Relaxed structures from a DFT study of the Si vacancy at the C core of the basal 90° Shockley partial in SiC (P63mc)

They can include metastable forms and reference structures, such as a clean host or a free molecule. Learned potentials proposed many of the starting structures, and made any amorphous part.

The defect in the dipole's cell (C448Si447, charge +2), relaxed in r2SCAN:
895
Lattice="19.5304 -20.1947 -1.4829 17.7455 20.1947 1.5496 0 0 12.3107" pbc="T T T"
Si 5.344 -2.228 -0.069
C 19.091 -17.972 -0.023
Si 20.881 -17.343 -0.018
C 20.972 -15.451 0.002
C 15.682 -15.426 -0.01
Si 17.455 -14.804 -0.001
Si 22.76 -14.821 0.012
C 17.496 -12.91 0.017
C 22.808 -12.92 0.032
Si 15.733 -12.28 0.015
Si 21.035 -12.286 0.027
C 10.428 -10.404 0.021
C 15.737 -10.4 0.029
C 21.052 -10.392 0.041
Si 13.967 -9.786 0.028
Si 19.273 -9.764 0.039
C 8.653 -7.929 0.008
C 13.949 -7.905 0.041
Si 10.428 -7.354 0.034
Si 15.711 -7.273 0.047
C 31.814 -5.325 0.03
Si 6.955 -4.801 -0.009
Si 28.183 -4.579 0.036
C 7.062 -2.883 -0.032
C 33.736 -2.817 -0.001
C 28.172 -2.605 0.001
Si 31.966 -2.154 -0.019
Si 26.38 -12.317 0.052
C 26.398 -10.403 0.056
Si 24.618 -9.749 0.052
C 19.255 -7.868 0.053
C 24.618 -7.834 0.064
C 29.973 -7.837 0.053
Si 21.028 -7.233 0.061
Si 26.402 -7.181 0.066
C 10.431 -5.476 0.051
C 15.665 -5.392 0.063
C 20.977 -5.342 0.079
C 26.388 -5.26 0.079
Si 12.205 -4.883 0.053
Si 17.415 -4.739 0.074
Si 22.747 -4.695 0.089
C 12.186 -2.992 0.071
C 17.306 -2.847 0.091
C 22.63 -2.801 0.117
Si 10.444 -2.733 0.066
Si 15.523 -2.236 0.096
Si 20.807 -2.19 0.107
Si 26.23 -2.076 0.128
C 15.312 -0.351 0.096
C 20.585 -0.306 0.125
Si 18.783 0.317 0.11
Si 13.489 0.229 0.151
Si 24.05 0.371 0.188
C 25.843 -0.219 0.296
C 29.618 -0.196 1.303
C 2.912 -0.314 1.429
C 8.351 -0.304 1.401
Si 4.717 0.31 1.397
Si 31.407 0.384 1.428
Si 18.233 -17.335 1.518
C 18.32 -15.444 1.536
Si 14.827 -14.778 1.532
Si 20.099 -14.812 1.544
Si 13.088 -12.272 1.55
Si 7.775 -7.328 1.542
C 7.799 -5.449 1.53
C 4.442 -2.86 1.469
C 31 -2.764 1.533
Si 7.923 -2.268 1.512
Si 2.706 -2.21 1.468
Si 34.666 -2.189 1.532
Si 29.209 -2.054 1.501
C 34.875 -0.295 1.496
Si 36.672 0.332 1.512
C 4.901 2.192 1.458
C 31.58 2.274 1.501
Si 6.716 2.793 1.475
Si 33.352 2.88 1.518
Si 28.162 3.023 1.525
C 6.795 4.682 1.511
C 28.174 4.874 1.54
Si 29.943 5.452 1.54
Si 10.427 10.427 1.546
C 15.801 12.301 1.533
C 21.11 12.298 1.54
Si 17.585 12.928 1.532
Si 22.88 12.907 1.542
Si 12.242 12.966 1.53
C 17.648 14.822 1.514
C 22.932 14.798 1.525
Si 14.099 15.479 1.508
Si 19.435 15.453 1.511
C 19.558 17.352 1.485
Si 17.807 17.994 1.482
C 23.639 -15.467 1.551
C 14.853 -12.894 1.55
C 20.147 -12.914 1.562
C 25.479 -12.943 1.586
Si 18.379 -12.286 1.559
Si 23.703 -12.291 1.576
C 13.087 -10.402 1.564
C 18.389 -10.398 1.574
C 23.723 -10.39 1.587
Si 11.314 -9.802 1.562
Si 16.616 -9.772 1.572
Si 21.941 -9.755 1.584
Si 27.29 -9.752 1.597
C 11.307 -7.931 1.571
C 16.595 -7.882 1.587
C 21.931 -7.853 1.598
C 27.298 -7.826 1.602
Si 13.069 -7.311 1.586
Si 18.361 -7.249 1.594
Si 23.711 -7.211 1.605
Si 29.081 -7.177 1.591
C 13.043 -5.434 1.609
C 18.307 -5.362 1.612
C 23.671 -5.313 1.622
C 29.095 -5.243 1.577
Si 9.553 -4.889 1.599
Si 14.79 -4.775 1.609
Si 20.067 -4.718 1.621
Si 30.925 -4.665 1.566
Si 25.451 -4.647 1.628
C 9.598 -2.972 1.615
C 14.697 -2.901 1.627
C 19.948 -2.825 1.642
Si 12.931 -2.278 1.634
Si 18.145 -2.21 1.637
C 12.705 -0.483 1.621
C 17.932 -0.325 1.65
C 15.933 2.182 1.632
C 21.248 2.23 1.636
C 26.426 2.394 1.635
Si 12.273 2.627 1.65
Si 17.701 2.828 1.627
Si 22.987 2.88 1.639
C 12.176 4.566 1.601
C 17.607 4.716 1.604
C 22.918 4.766 1.607
Si 8.603 5.271 1.563
Si 13.996 5.278 1.598
Si 19.376 5.363 1.602
Si 24.661 5.438 1.594
C 8.627 7.199 1.557
C 13.97 7.198 1.576
C 19.335 7.257 1.582
C 24.642 7.311 1.577
C 29.95 7.324 1.558
Si 12.192 7.841 1.569
Si 17.553 7.873 1.577
Si 22.868 7.902 1.579
Si 28.178 7.927 1.561
C 12.201 9.756 1.552
C 17.549 9.765 1.558
C 22.859 9.779 1.565
Si 15.774 10.397 1.552
Si 21.091 10.405 1.558
Si 26.398 10.391 1.566
C 25.357 -2.747 1.664
Si 23.495 -2.157 1.661
C 23.223 -0.278 1.713
Si 16.12 0.288 1.652
Si 21.425 0.338 1.67
C 10.135 1.719 1.685
Si 26.623 0.547 1.877
C 9.543 0.316 2.064
Si 28.83 0.549 2.806
C 5.504 -0.348 2.944
Si 7.25 0.285 2.942
C 7.026 -2.934 3.009
Si 5.313 -2.249 3.007
C 32.234 -0.266 2.981
Si 2.05 0.324 2.982
Si 34.029 0.346 3.029
C 2.219 2.213 3.003
C 29.003 2.397 3.043
Si 4.018 2.837 3.009
Si 30.761 2.943 3.047
Si 16.777 15.462 3.048
C 16.896 17.36 3.025
C 19.09 -17.972 3.057
Si 20.88 -17.343 3.064
C 20.972 -15.451 3.082
C 15.682 -15.426 3.068
Si 17.455 -14.804 3.076
Si 22.759 -14.82 3.093
C 17.495 -12.91 3.094
C 22.808 -12.919 3.111
Si 15.733 -12.28 3.092
Si 21.035 -12.285 3.106
Si 26.379 -12.314 3.132
C 10.428 -10.403 3.097
C 15.737 -10.4 3.107
C 21.051 -10.392 3.119
C 26.398 -10.401 3.134
Si 13.966 -9.784 3.107
Si 19.273 -9.763 3.117
Si 24.617 -9.748 3.13
C 8.653 -7.928 3.083
C 13.949 -7.904 3.122
C 19.256 -7.867 3.131
C 24.618 -7.833 3.141
C 29.973 -7.836 3.13
Si 10.424 -7.34 3.106
Si 15.709 -7.27 3.13
Si 21.028 -7.233 3.139
Si 26.402 -7.18 3.144
C 10.42 -5.47 3.121
C 31.814 -5.325 3.107
Si 6.94 -4.819 3.055
Si 12.155 -4.805 3.14
Si 28.183 -4.579 3.114
C 33.736 -2.817 3.077
C 28.172 -2.605 3.079
Si 31.966 -2.154 3.059
C 7.55 2.144 3.059
C 34.197 2.236 3.055
C 9.496 4.586 3.114
C 14.917 4.68 3.14
C 20.272 4.738 3.145
C 25.542 4.839 3.134
C 30.806 4.818 3.074
Si 5.906 5.345 3.054
Si 11.296 5.257 3.13
Si 16.7 5.339 3.136
Si 22.028 5.386 3.141
Si 27.297 5.472 3.09
C 11.298 7.185 3.107
C 16.661 7.238 3.117
C 21.994 7.274 3.12
C 27.292 7.336 3.098
Si 9.523 7.851 3.095
Si 14.874 7.853 3.11
Si 20.217 7.886 3.117
Si 25.519 7.922 3.111
C 9.534 9.773 3.085
C 14.877 9.754 3.091
C 20.209 9.773 3.099
C 25.513 9.789 3.106
Si 13.101 10.403 3.086
Si 18.437 10.402 3.093
Si 23.741 10.4 3.1
C 13.126 12.316 3.071
C 18.461 12.299 3.074
C 23.75 12.284 3.084
Si 14.919 12.937 3.068
Si 20.236 12.923 3.074
C 14.977 14.834 3.05
C 20.296 14.814 3.055
Si 22.071 15.436 3.054
C 15.661 -5.389 3.15
C 20.977 -5.342 3.157
C 26.388 -5.26 3.156
Si 17.409 -4.736 3.154
Si 22.746 -4.694 3.167
C 12.095 -2.914 3.163
C 17.293 -2.844 3.174
C 22.629 -2.8 3.195
Si 10.357 -2.298 3.177
Si 15.501 -2.233 3.171
Si 20.805 -2.189 3.185
Si 26.23 -2.076 3.206
C 15.251 -0.352 3.194
C 20.583 -0.305 3.203
Si 13.379 0.218 3.176
Si 18.779 0.317 3.188
C 13.212 2.115 3.181
C 18.604 2.21 3.168
C 23.865 2.263 3.184
Si 9.418 2.666 3.197
Si 15.006 2.789 3.161
Si 20.358 2.851 3.169
Si 25.567 2.975 3.172
Si 24.051 0.371 3.265
C 9.71 -0.423 3.444
C 25.844 -0.219 3.373
C 8.21 -0.527 4.251
C 29.619 -0.197 4.381
Si 7.88 -2.364 4.55
C 2.893 -0.316 4.527
Si 4.684 0.31 4.516
Si 31.408 0.383 4.506
C 17.996 19.89 4.535
Si 18.231 -17.334 4.597
C 23.638 -15.463 4.633
C 18.319 -15.443 4.614
Si 14.826 -14.778 4.609
Si 20.098 -14.811 4.623
C 14.852 -12.894 4.628
C 20.146 -12.914 4.64
Si 13.088 -12.272 4.627
Si 18.378 -12.285 4.637
C 13.085 -10.402 4.64
Si 11.313 -9.798 4.637
Si 16.616 -9.771 4.65
C 11.304 -7.928 4.643
Si 7.773 -7.327 4.618
C 7.795 -5.456 4.601
Si 30.926 -4.665 4.643
C 4.436 -2.869 4.553
C 31 -2.764 4.611
Si 2.701 -2.213 4.552
Si 34.666 -2.19 4.611
Si 29.21 -2.054 4.578
C 34.875 -0.295 4.575
Si 36.672 0.331 4.593
C 4.882 2.196 4.557
C 31.58 2.273 4.579
Si 6.694 2.809 4.586
Si 33.352 2.879 4.595
Si 28.162 3.023 4.603
C 6.788 4.696 4.603
C 28.174 4.874 4.618
Si 29.943 5.452 4.617
C 8.628 7.206 4.635
C 29.95 7.324 4.635
Si 12.197 7.848 4.643
Si 28.177 7.927 4.638
C 12.202 9.761 4.627
C 17.548 9.766 4.634
C 22.859 9.78 4.64
Si 10.427 10.429 4.622
Si 15.773 10.398 4.627
Si 21.09 10.403 4.635
Si 26.399 10.394 4.643
C 15.8 12.301 4.609
C 21.106 12.294 4.617
Si 17.584 12.928 4.609
Si 22.876 12.902 4.62
Si 12.242 12.966 4.607
C 17.646 14.822 4.591
C 22.919 14.786 4.599
Si 14.099 15.479 4.586
Si 19.434 15.453 4.589
C 19.555 17.352 4.564
Si 17.805 17.994 4.56
C 25.479 -12.938 4.668
Si 23.702 -12.288 4.655
C 18.389 -10.397 4.651
C 23.723 -10.388 4.665
Si 21.941 -9.754 4.662
Si 27.289 -9.749 4.675
C 16.596 -7.882 4.665
C 21.932 -7.852 4.675
C 27.297 -7.824 4.68
Si 13.062 -7.297 4.656
Si 18.361 -7.248 4.672
Si 23.711 -7.21 4.682
Si 29.081 -7.176 4.668
C 13.027 -5.418 4.674
C 18.307 -5.361 4.69
C 23.672 -5.312 4.7
C 29.096 -5.242 4.655
Si 9.557 -4.869 4.66
Si 14.767 -4.759 4.685
Si 20.066 -4.717 4.698
Si 25.452 -4.647 4.705
C 9.581 -3.01 4.69
C 14.659 -2.865 4.708
C 19.945 -2.824 4.72
C 25.358 -2.747 4.741
Si 12.877 -2.267 4.721
Si 18.141 -2.206 4.712
Si 23.496 -2.157 4.738
C 17.923 -0.321 4.724
Si 16.106 0.296 4.72
Si 21.427 0.339 4.746
C 10.473 2.105 4.725
C 15.928 2.188 4.703
C 21.249 2.231 4.712
C 26.426 2.394 4.713
Si 12.286 2.761 4.706
Si 17.698 2.831 4.699
Si 22.987 2.88 4.716
C 12.223 4.654 4.675
C 17.607 4.719 4.679
C 22.918 4.766 4.684
Si 8.601 5.281 4.651
Si 14.012 5.318 4.673
Si 19.375 5.364 4.678
Si 24.661 5.438 4.671
C 13.984 7.223 4.654
C 19.335 7.257 4.658
C 24.641 7.312 4.653
Si 17.554 7.874 4.652
Si 22.868 7.903 4.655
C 12.526 -0.392 4.775
C 23.224 -0.278 4.789
Si 10.671 0.231 4.895
Si 26.624 0.547 4.955
Si 7.451 0.235 5.896
Si 28.83 0.549 5.883
C 5.598 -0.347 6
C 19.088 -17.972 6.137
Si 20.877 -17.342 6.144
C 15.682 -15.426 6.145
Si 6.937 -4.839 6.133
C 7.018 -2.963 6.094
Si 5.329 -2.244 6.081
Si 31.967 -2.154 6.137
C 32.234 -0.266 6.059
Si 2.046 0.325 6.074
Si 34.03 0.346 6.109
C 7.653 2.124 6.085
C 2.215 2.215 6.089
C 34.197 2.236 6.133
C 29.003 2.396 6.12
Si 4.014 2.84 6.096
Si 30.761 2.943 6.125
Si 5.906 5.351 6.139
C 13.126 12.318 6.149
Si 14.919 12.937 6.146
C 14.977 14.834 6.128
C 20.292 14.812 6.133
Si 22.069 15.428 6.134
Si 16.778 15.461 6.127
C 16.896 17.36 6.105
C 20.97 -15.45 6.161
Si 17.454 -14.803 6.154
Si 22.757 -14.819 6.172
C 17.495 -12.91 6.172
C 22.807 -12.918 6.189
Si 15.732 -12.279 6.17
Si 21.034 -12.284 6.183
Si 26.381 -12.309 6.211
C 10.428 -10.404 6.173
C 15.735 -10.399 6.184
C 21.051 -10.391 6.197
C 26.398 -10.397 6.212
Si 13.965 -9.782 6.181
Si 19.273 -9.763 6.194
Si 24.617 -9.746 6.208
C 8.651 -7.932 6.161
C 13.946 -7.9 6.192
C 19.257 -7.867 6.208
C 24.618 -7.832 6.219
C 29.973 -7.834 6.209
Si 10.422 -7.343 6.18
Si 15.706 -7.266 6.202
Si 21.029 -7.233 6.216
Si 26.402 -7.179 6.222
C 10.417 -5.483 6.195
C 15.656 -5.38 6.22
C 20.978 -5.341 6.233
C 26.388 -5.259 6.234
C 31.815 -5.325 6.186
Si 12.153 -4.819 6.218
Si 17.407 -4.734 6.228
Si 22.747 -4.694 6.244
Si 28.183 -4.579 6.192
C 17.288 -2.84 6.248
C 33.737 -2.817 6.156
C 28.173 -2.605 6.156
Si 15.497 -2.228 6.245
C 13.232 2.16 6.249
C 18.604 2.212 6.242
Si 9.516 2.706 6.229
Si 15.018 2.811 6.237
Si 20.358 2.852 6.245
Si 25.567 2.975 6.249
C 9.513 4.625 6.204
C 14.928 4.699 6.216
C 20.272 4.739 6.221
C 25.542 4.839 6.211
C 30.806 4.818 6.151
Si 11.312 5.292 6.207
Si 16.707 5.348 6.214
Si 22.029 5.386 6.218
Si 27.297 5.471 6.167
C 11.304 7.208 6.187
C 16.667 7.245 6.195
C 21.994 7.275 6.197
C 27.292 7.335 6.175
Si 9.525 7.859 6.175
Si 14.881 7.865 6.188
Si 20.217 7.886 6.194
Si 25.518 7.922 6.188
C 9.534 9.778 6.163
C 14.879 9.763 6.17
C 20.207 9.771 6.176
C 25.513 9.788 6.182
Si 13.102 10.406 6.164
Si 18.436 10.401 6.17
Si 23.74 10.398 6.177
C 18.459 12.298 6.151
C 23.747 12.279 6.161
Si 20.234 12.92 6.152
C 12.095 -2.933 6.256
C 22.63 -2.8 6.271
Si 10.338 -2.39 6.284
Si 20.807 -2.188 6.26
Si 26.231 -2.076 6.283
C 15.249 -0.342 6.265
C 20.584 -0.304 6.277
Si 13.422 0.271 6.281
Si 18.782 0.32 6.257
Si 24.052 0.371 6.342
C 23.865 2.263 6.262
C 25.844 -0.219 6.451
C 9.897 -0.562 6.572
C 8.318 -0.541 7.3
C 29.618 -0.197 7.458
C 4.445 -2.866 7.63
Si 7.9 -2.375 7.614
Si 2.712 -2.211 7.629
C 2.928 -0.314 7.599
Si 4.747 0.304 7.568
Si 31.406 0.384 7.583
C 4.919 2.191 7.619
Si 6.751 2.783 7.628
C 19.555 17.35 7.647
Si 17.805 17.993 7.642
C 17.994 19.89 7.62
Si 18.23 -17.333 7.674
C 23.643 -15.467 7.705
C 18.318 -15.442 7.691
Si 14.826 -14.778 7.687
Si 20.097 -14.81 7.7
C 14.853 -12.895 7.705
C 20.145 -12.913 7.718
C 25.48 -12.942 7.742
Si 13.088 -12.273 7.704
Si 18.378 -12.285 7.714
Si 23.704 -12.29 7.732
C 13.086 -10.403 7.716
C 18.388 -10.397 7.729
C 23.724 -10.389 7.743
Si 11.314 -9.803 7.713
Si 16.616 -9.771 7.726
Si 21.941 -9.754 7.739
C 11.305 -7.935 7.719
C 16.595 -7.881 7.738
Si 7.768 -7.34 7.696
Si 13.064 -7.305 7.732
Si 18.361 -7.249 7.747
Si 29.081 -7.176 7.747
C 7.786 -5.477 7.683
C 13.033 -5.429 7.75
C 29.096 -5.242 7.733
Si 9.55 -4.911 7.738
Si 30.926 -4.665 7.721
C 31 -2.764 7.688
Si 34.667 -2.19 7.69
Si 29.209 -2.054 7.656
C 34.875 -0.295 7.655
Si 36.672 0.332 7.675
C 31.579 2.273 7.657
Si 33.351 2.88 7.673
Si 28.162 3.023 7.68
C 6.805 4.683 7.671
C 28.174 4.873 7.695
Si 8.61 5.291 7.725
Si 14.021 5.328 7.75
Si 24.661 5.438 7.749
Si 29.943 5.452 7.695
C 8.629 7.214 7.717
C 13.988 7.231 7.731
C 19.337 7.259 7.736
C 24.641 7.311 7.731
C 29.95 7.324 7.713
Si 12.201 7.857 7.724
Si 17.557 7.877 7.731
Si 22.868 7.901 7.733
Si 28.178 7.927 7.715
C 12.203 9.767 7.707
C 17.549 9.768 7.713
C 22.858 9.777 7.718
Si 10.427 10.431 7.702
Si 15.774 10.401 7.707
Si 21.088 10.401 7.713
Si 26.398 10.392 7.719
C 15.8 12.303 7.688
C 21.103 12.29 7.694
Si 17.584 12.928 7.687
Si 22.873 12.895 7.697
Si 12.242 12.967 7.686
C 17.646 14.822 7.67
C 22.915 14.776 7.678
Si 14.1 15.479 7.664
Si 19.434 15.452 7.669
Si 27.29 -9.749 7.754
C 21.932 -7.852 7.753
C 27.298 -7.824 7.758
Si 23.711 -7.21 7.76
C 18.308 -5.36 7.763
C 23.672 -5.312 7.777
Si 14.772 -4.763 7.761
Si 20.067 -4.717 7.774
Si 25.452 -4.647 7.783
C 9.571 -3.075 7.795
C 14.671 -2.868 7.786
C 19.948 -2.824 7.794
C 25.358 -2.747 7.819
Si 12.897 -2.272 7.793
Si 18.147 -2.207 7.784
Si 23.496 -2.156 7.815
C 17.935 -0.321 7.794
Si 16.131 0.304 7.786
Si 21.427 0.339 7.822
C 10.507 2.085 7.805
C 15.938 2.195 7.779
C 21.247 2.231 7.79
C 26.426 2.394 7.791
Si 12.311 2.774 7.784
Si 17.706 2.836 7.777
Si 22.986 2.88 7.793
C 12.232 4.665 7.753
C 17.612 4.723 7.757
C 22.918 4.767 7.761
Si 19.379 5.366 7.756
C 12.6 -0.382 7.867
C 23.224 -0.278 7.866
Si 10.749 0.203 7.973
Si 26.623 0.547 8.033
Si 7.502 0.225 8.968
Si 28.829 0.549 8.961
C 5.64 -0.348 9.076
C 32.232 -0.266 9.137
Si 2.07 0.324 9.145
C 19.091 -17.971 9.21
Si 20.882 -17.341 9.215
C 15.682 -15.426 9.223
C 20.972 -15.45 9.235
Si 17.454 -14.803 9.232
Si 22.759 -14.82 9.244
C 17.495 -12.91 9.25
Si 15.733 -12.28 9.247
C 8.649 -7.935 9.242
Si 6.94 -4.834 9.208
C 7.034 -2.951 9.177
C 33.735 -2.817 9.233
C 28.172 -2.605 9.234
Si 5.341 -2.241 9.156
Si 31.966 -2.154 9.215
Si 34.027 0.346 9.186
C 7.675 2.113 9.156
C 2.225 2.215 9.159
C 34.195 2.237 9.211
C 29.003 2.397 9.198
Si 4.029 2.835 9.159
Si 30.761 2.943 9.203
C 30.806 4.818 9.229
Si 5.911 5.344 9.206
Si 27.297 5.471 9.245
C 9.534 9.778 9.243
C 14.88 9.763 9.25
Si 13.102 10.407 9.245
Si 18.437 10.402 9.249
C 13.126 12.318 9.228
C 18.459 12.299 9.23
C 23.743 12.272 9.24
Si 14.919 12.937 9.225
Si 20.235 12.92 9.23
C 14.978 14.834 9.207
C 20.294 14.812 9.211
Si 22.071 15.429 9.21
Si 16.778 15.461 9.205
C 16.897 17.36 9.185
C 22.808 -12.919 9.265
Si 21.034 -12.285 9.26
Si 26.382 -12.316 9.287
C 10.428 -10.404 9.252
C 15.737 -10.401 9.261
C 21.051 -10.392 9.274
C 26.399 -10.402 9.289
Si 13.967 -9.787 9.257
Si 19.273 -9.763 9.271
Si 24.618 -9.748 9.285
C 13.95 -7.908 9.267
C 19.256 -7.867 9.285
C 24.619 -7.834 9.297
C 29.973 -7.835 9.287
Si 10.426 -7.361 9.259
Si 15.71 -7.271 9.278
Si 21.029 -7.233 9.293
Si 26.402 -7.18 9.3
C 10.425 -5.503 9.275
C 15.664 -5.386 9.293
C 20.977 -5.342 9.31
C 26.388 -5.26 9.312
C 31.814 -5.325 9.264
Si 12.162 -4.838 9.289
Si 17.414 -4.737 9.304
Si 22.747 -4.694 9.321
Si 28.183 -4.579 9.27
C 12.11 -2.948 9.325
C 17.305 -2.844 9.322
C 22.631 -2.8 9.349
Si 10.357 -2.424 9.343
Si 15.524 -2.233 9.318
Si 20.808 -2.189 9.337
C 15.306 -0.345 9.335
Si 13.519 0.281 9.335
Si 18.787 0.32 9.335
C 13.255 2.163 9.332
C 18.604 2.212 9.322
C 23.864 2.263 9.339
Si 9.526 2.699 9.288
Si 15.036 2.819 9.318
Si 20.358 2.852 9.324
Si 25.567 2.975 9.327
C 9.523 4.615 9.283
C 14.934 4.704 9.294
C 20.272 4.739 9.3
C 25.542 4.839 9.289
Si 11.317 5.292 9.284
Si 16.712 5.352 9.293
Si 22.029 5.386 9.297
C 11.305 7.207 9.265
C 16.669 7.248 9.273
C 21.994 7.274 9.276
C 27.293 7.335 9.253
Si 9.526 7.858 9.256
Si 14.883 7.867 9.267
Si 20.218 7.886 9.273
Si 25.518 7.921 9.266
C 20.208 9.771 9.255
C 25.512 9.787 9.26
Si 23.738 10.394 9.255
Si 26.23 -2.076 9.361
C 20.587 -0.305 9.354
Si 24.05 0.371 9.42
C 25.843 -0.219 9.529
C 9.923 -0.607 9.725
C 8.378 -0.528 10.413
C 29.617 -0.196 10.536
Si 4.778 0.304 10.646
C 4.458 -2.858 10.711
Si 7.907 -2.353 10.7
Si 2.719 -2.209 10.707
Si 29.209 -2.054 10.734
C 2.949 -0.314 10.678
C 34.875 -0.295 10.729
Si 36.673 0.332 10.746
Si 31.406 0.384 10.661
C 4.918 2.19 10.688
C 31.579 2.274 10.735
Si 6.737 2.785 10.687
C 6.802 4.68 10.741
C 17.649 14.822 10.748
Si 14.099 15.479 10.742
Si 19.437 15.453 10.747
C 19.562 17.352 10.724
Si 17.81 17.994 10.719
C 18.008 19.89 10.696
Si 18.232 -17.334 10.75
C 23.641 -15.467 10.78
C 18.32 -15.443 10.769
Si 14.826 -14.778 10.765
Si 20.098 -14.811 10.776
C 14.853 -12.894 10.783
C 20.146 -12.914 10.795
C 25.479 -12.946 10.818
Si 13.089 -12.273 10.782
Si 18.378 -12.286 10.792
Si 23.703 -12.291 10.809
C 13.087 -10.403 10.795
C 18.389 -10.398 10.806
C 23.724 -10.39 10.82
Si 11.314 -9.804 10.795
Si 16.616 -9.772 10.803
Si 21.941 -9.755 10.817
Si 27.29 -9.753 10.831
C 11.307 -7.934 10.804
C 16.596 -7.883 10.816
C 21.932 -7.853 10.831
C 27.298 -7.826 10.835
Si 7.765 -7.338 10.776
Si 13.072 -7.32 10.807
Si 18.362 -7.25 10.825
Si 23.711 -7.211 10.838
Si 29.081 -7.177 10.824
C 7.782 -5.466 10.768
C 13.049 -5.447 10.816
C 18.309 -5.362 10.842
C 29.095 -5.243 10.811
Si 9.547 -4.947 10.804
Si 14.789 -4.774 10.835
Si 30.925 -4.665 10.799
C 30.999 -2.764 10.766
Si 12.942 -2.301 10.844
Si 34.667 -2.189 10.766
Si 11.01 0.265 10.826
Si 33.35 2.88 10.751
Si 28.162 3.023 10.758
C 12.232 4.66 10.832
C 17.61 4.721 10.838
C 22.918 4.766 10.84
C 28.174 4.874 10.773
Si 8.612 5.27 10.804
Si 14.022 5.324 10.829
Si 19.378 5.365 10.836
Si 24.661 5.437 10.827
Si 29.943 5.452 10.772
C 8.631 7.2 10.796
C 13.987 7.225 10.808
C 19.336 7.258 10.816
C 24.642 7.311 10.809
C 29.95 7.324 10.79
Si 12.198 7.849 10.805
Si 17.555 7.876 10.811
Si 22.868 7.901 10.812
Si 28.178 7.927 10.793
C 12.203 9.761 10.787
C 17.549 9.767 10.793
C 22.858 9.777 10.797
Si 10.428 10.429 10.78
Si 15.774 10.398 10.787
Si 21.089 10.402 10.791
Si 26.397 10.389 10.799
C 15.801 12.301 10.768
C 21.104 12.291 10.773
Si 17.585 12.928 10.766
Si 22.873 12.897 10.773
Si 12.242 12.967 10.764
C 22.918 14.78 10.757
C 23.671 -5.313 10.855
Si 20.069 -4.718 10.852
Si 25.451 -4.647 10.861
C 9.571 -3.092 10.852
C 14.701 -2.88 10.854
C 19.952 -2.825 10.873
C 25.357 -2.747 10.897
Si 18.152 -2.209 10.865
Si 23.495 -2.157 10.894
C 12.712 -0.412 10.896
C 17.948 -0.323 10.873
C 23.223 -0.278 10.945
Si 16.149 0.299 10.877
Si 21.425 0.338 10.901
C 10.534 2.062 10.898
C 15.936 2.19 10.864
C 21.247 2.23 10.869
C 26.426 2.394 10.868
Si 12.34 2.783 10.875
Si 17.705 2.834 10.86
Si 22.986 2.88 10.872
Si 26.623 0.547 11.111
Si 28.829 0.549 12.039
Si 7.554 0.265 12.093
C 5.671 -0.342 12.177
C 32.233 -0.266 12.214
Si 2.057 0.326 12.209
C 7.627 2.135 12.214
C 2.223 2.215 12.232
Si 4.026 2.837 12.23
Si 34.029 0.346 12.262
C 34.197 2.237 12.288
C 29.003 2.397 12.276
Si 30.761 2.943 12.28
C 30.806 4.818 12.307
Si 5.909 5.341 12.28
Si 27.297 5.471 12.323
C 11.3 7.184 12.345
C 27.293 7.336 12.331
Si 9.525 7.851 12.332
Si 14.876 7.854 12.349
Si 25.518 7.921 12.345
C 9.535 9.773 12.319
C 14.877 9.755 12.33
C 20.209 9.772 12.334
C 25.512 9.787 12.34
Si 13.102 10.403 12.323
Si 18.438 10.402 12.328
Si 23.738 10.396 12.334
C 13.126 12.316 12.306
C 18.462 12.299 12.308
C 23.743 12.276 12.318
Si 14.919 12.937 12.303
Si 20.237 12.923 12.308
C 14.977 14.834 12.284
C 20.299 14.815 12.29
Si 22.077 15.436 12.288
Si 16.778 15.461 12.282
C 16.896 17.36 12.259
C 13.228 2.119 12.416
C 18.604 2.209 12.402
C 23.864 2.263 12.417
Si 9.46 2.62 12.388
Si 15.021 2.797 12.407
Si 20.358 2.851 12.403
Si 25.567 2.975 12.405
C 9.514 4.567 12.366
C 14.922 4.684 12.374
C 20.272 4.738 12.379
C 25.542 4.839 12.367
Si 11.299 5.256 12.367
Si 16.704 5.343 12.373
Si 22.029 5.386 12.375
C 16.663 7.24 12.352
C 21.994 7.274 12.354
Si 20.218 7.886 12.352
C 18 19.891 13.766
